Relaxed structures from a DFT study of P at the Σ9 (221)[1-10] symmetric tilt grain boundary in fcc Cu

They can include metastable forms and reference structures, such as a clean host or a free molecule. Learned potentials proposed many of the starting structures, and made any amorphous part.

A bicrystal and its third vector (Cu159P), relaxed in r2SCAN:
160
Lattice="5.0567 7.5851 -0.008 -5.0567 7.5851 -0.0078 -0.0007 -0.0254 24.3243" pbc="T T T"
Cu 0.014 0.87 0.544
Cu -2.514 8.455 0.544
Cu 0.012 8.455 0.544
Cu 2.541 8.455 0.544
Cu 1.278 2.918 1.049
Cu 1.276 10.503 1.049
Cu -1.251 2.919 1.054
Cu -1.251 10.504 1.05
Cu -2.516 5.093 1.565
Cu 0.014 5.092 1.557
Cu 2.542 5.087 1.568
Cu 0.013 12.672 1.561
Cu -3.781 7.145 2.224
Cu -1.251 7.147 2.23
Cu 1.278 7.145 2.216
Cu 3.806 7.142 2.222
Cu 0.012 1.677 2.856
Cu -2.515 9.261 2.861
Cu 0.012 9.261 2.861
Cu 2.541 9.262 2.856
Cu -1.252 3.813 3.387
Cu 1.277 3.81 3.384
Cu -1.252 11.395 3.388
Cu 1.276 11.395 3.384
Cu -2.518 5.904 3.995
Cu 0.014 5.904 3.987
Cu 2.54 5.901 3.997
Cu 0.012 13.486 3.989
Cu -3.781 7.994 4.61
Cu -1.252 7.994 4.631
Cu 1.276 7.994 4.618
Cu 3.804 7.993 4.616
Cu 0.011 2.536 5.183
Cu -2.517 10.122 5.19
Cu 0.012 10.122 5.19
Cu 2.541 10.121 5.183
Cu -1.253 4.647 5.772
Cu 1.277 4.641 5.774
Cu -1.253 12.226 5.776
Cu 1.274 12.226 5.773
Cu -2.523 6.727 6.407
Cu 0.016 6.727 6.399
Cu 2.541 6.727 6.403
Cu 0.01 14.312 6.395
Cu -3.783 8.84 6.963
Cu -1.253 8.844 6.988
Cu 1.276 8.84 6.971
Cu 3.803 8.84 6.972
Cu 0.007 3.386 7.543
Cu 2.542 10.971 7.543
Cu -2.518 10.967 7.562
Cu 0.011 10.967 7.562
Cu -1.254 5.476 8.18
Cu 1.285 5.466 8.193
Cu -1.254 13.052 8.189
Cu 1.263 13.051 8.192
Cu -5.047 7.568 8.781
Cu -2.52 7.573 8.79
Cu 0.012 7.573 8.782
Cu 2.539 7.568 8.781
Cu -1.254 2.113 9.313
Cu 1.254 2.109 9.296
Cu -1.254 9.703 9.317
Cu 1.294 9.694 9.296
Cu 0.01 4.237 9.944
Cu -2.519 4.237 9.952
Cu 2.552 4.233 10.017
Cu -0.005 11.819 10.01
Cu -3.774 6.303 10.604
Cu -1.255 6.299 10.596
Cu 1.264 6.303 10.596
Cu 3.802 6.326 10.593
Cu 0.008 0.863 11.127
Cu 2.539 8.448 11.128
Cu -2.52 8.461 11.154
Cu 0.011 8.461 11.155
Cu -1.255 2.915 11.623
Cu 1.241 2.917 11.619
P -1.254 10.401 11.609
Cu 1.306 10.503 11.619
Cu -2.514 6.657 12.715
Cu 0.003 6.657 12.707
Cu 2.536 6.669 12.705
Cu 0.011 14.255 12.697
Cu -1.255 12.168 13.077
Cu -1.255 4.615 13.25
Cu 1.252 4.629 13.241
Cu 1.295 12.215 13.241
Cu 0.005 2.435 13.721
Cu -2.52 10.013 13.687
Cu 0.011 10.014 13.687
Cu 2.542 10.02 13.721
Cu -3.784 7.968 14.368
Cu -1.255 7.953 14.397
Cu 1.274 7.968 14.375
Cu 3.802 7.966 14.382
Cu 2.55 5.837 15.004
Cu -2.519 5.857 15.045
Cu 0.009 5.857 15.037
Cu -0.003 13.423 14.997
Cu 1.275 3.709 15.541
Cu -1.255 11.301 15.506
Cu 1.272 11.294 15.541
Cu -1.255 3.717 15.569
Cu 0.007 1.622 16.148
Cu -2.518 9.215 16.135
Cu 0.009 9.215 16.134
Cu 2.541 9.207 16.148
Cu -3.79 7.116 16.781
Cu -1.254 7.121 16.801
Cu 1.282 7.116 16.773
Cu 3.803 7.113 16.782
Cu 2.54 4.986 17.343
Cu 0.009 12.571 17.336
Cu -2.521 4.989 17.363
Cu 0.014 4.989 17.354
Cu -1.254 2.881 17.945
Cu 1.274 2.882 17.928
Cu -1.254 10.471 17.92
Cu 1.276 10.467 17.928
Cu -2.521 8.384 18.549
Cu 0.014 8.384 18.549
Cu 0.01 0.796 18.555
Cu 2.54 8.381 18.555
Cu -3.784 6.273 19.143
Cu -1.253 6.274 19.148
Cu 1.278 6.273 19.135
Cu 3.804 6.27 19.136
Cu -2.518 4.145 19.718
Cu 0.012 4.145 19.71
Cu 2.539 4.146 19.708
Cu 0.012 11.731 19.701
Cu 1.275 2.056 20.339
Cu -1.253 9.642 20.332
Cu 1.276 9.641 20.339
Cu -1.253 2.054 20.351
Cu -5.045 7.547 20.932
Cu 2.541 7.547 20.94
Cu -2.516 7.551 20.937
Cu 0.011 7.551 20.937
Cu -1.252 5.415 21.476
Cu 1.276 5.414 21.466
Cu -1.252 12.997 21.461
Cu 1.276 13 21.466
Cu 0.013 3.298 22.112
Cu -2.517 10.884 22.106
Cu 0.013 10.884 22.106
Cu 2.54 10.883 22.112
Cu -3.781 8.828 22.757
Cu -1.252 8.83 22.765
Cu 1.276 8.828 22.765
Cu 3.805 8.828 22.766
Cu -2.518 6.662 23.28
Cu 0.015 6.662 23.272
Cu 2.543 6.657 23.283
Cu 0.011 14.242 23.275
Cu -1.252 4.615 23.788
Cu 1.278 4.611 23.781
Cu -1.252 12.196 23.78
Cu 1.276 12.196 23.781

A bicrystal and its third vector (Cu79P), relaxed in r2SCAN:
80
Lattice="5.0567 0 -0.0006 2.5284 7.5851 -0.0123 -0.0028 -0.0385 24.3017" pbc="T T T"
Cu 2.534 0.871 0.544
Cu 5.06 0.871 0.544
Cu 1.269 2.918 1.049
Cu 3.797 2.919 1.048
Cu 2.534 5.091 1.559
Cu 5.062 5.091 1.558
Cu 3.797 7.146 2.218
Cu 6.326 7.145 2.218
Cu 2.535 1.677 2.859
Cu 5.059 1.677 2.858
Cu 3.797 3.816 3.383
Cu 6.326 3.812 3.382
Cu 2.535 5.905 3.99
Cu 5.06 5.905 3.989
Cu 1.269 0.415 4.623
Cu 3.797 0.407 4.622
Cu 2.534 2.541 5.184
Cu 5.06 2.541 5.183
Cu 3.797 4.644 5.778
Cu 6.325 4.646 5.766
Cu 2.536 6.727 6.4
Cu 5.058 6.727 6.399
Cu 1.268 1.265 6.979
Cu 3.797 1.26 6.963
Cu 2.529 3.392 7.553
Cu 5.063 3.392 7.551
Cu 3.796 5.459 8.208
Cu 6.324 5.477 8.181
Cu 0.005 -0.004 8.78
Cu 2.529 -0.004 8.78
Cu 1.268 2.122 9.305
Cu 3.796 2.12 9.28
Cu 2.51 4.246 10.008
Cu 5.079 4.247 10.005
Cu 3.794 6.304 10.586
Cu 6.322 6.371 10.568
Cu 2.522 0.885 11.153
Cu 5.07 0.883 11.151
P 1.265 2.832 11.607
Cu 3.797 2.92 11.612
Cu 2.522 6.649 12.69
Cu 5.059 6.649 12.689
Cu 6.319 4.56 13.094
Cu 3.791 4.631 13.241
Cu 2.526 2.405 13.675
Cu 5.057 2.405 13.679
Cu 1.263 0.34 14.385
Cu 3.791 0.368 14.362
Cu 2.509 5.82 14.996
Cu 5.074 5.819 14.996
Cu 1.264 3.689 15.503
Cu 3.791 3.684 15.519
Cu 2.524 1.604 16.122
Cu 5.058 1.604 16.122
Cu 3.792 7.082 16.758
Cu 6.32 7.096 16.759
Cu 2.527 4.959 17.323
Cu 5.057 4.959 17.323
Cu 1.263 2.859 17.906
Cu 3.792 2.855 17.909
Cu 2.526 0.771 18.53
Cu 5.058 0.771 18.53
Cu 3.792 6.244 19.115
Cu 6.32 6.246 19.113
Cu 2.529 4.118 19.685
Cu 5.056 4.118 19.684
Cu 1.264 2.032 20.318
Cu 3.792 2.026 20.318
Cu 2.529 7.523 20.904
Cu 5.056 7.523 20.904
Cu 3.793 5.386 21.443
Cu 6.321 5.388 21.445
Cu 2.53 3.272 22.089
Cu 5.055 3.272 22.089
Cu 1.264 1.219 22.744
Cu 3.793 1.216 22.745
Cu 2.531 6.633 23.252
Cu 5.057 6.633 23.251
Cu 3.794 4.587 23.76
Cu 6.322 4.585 23.758
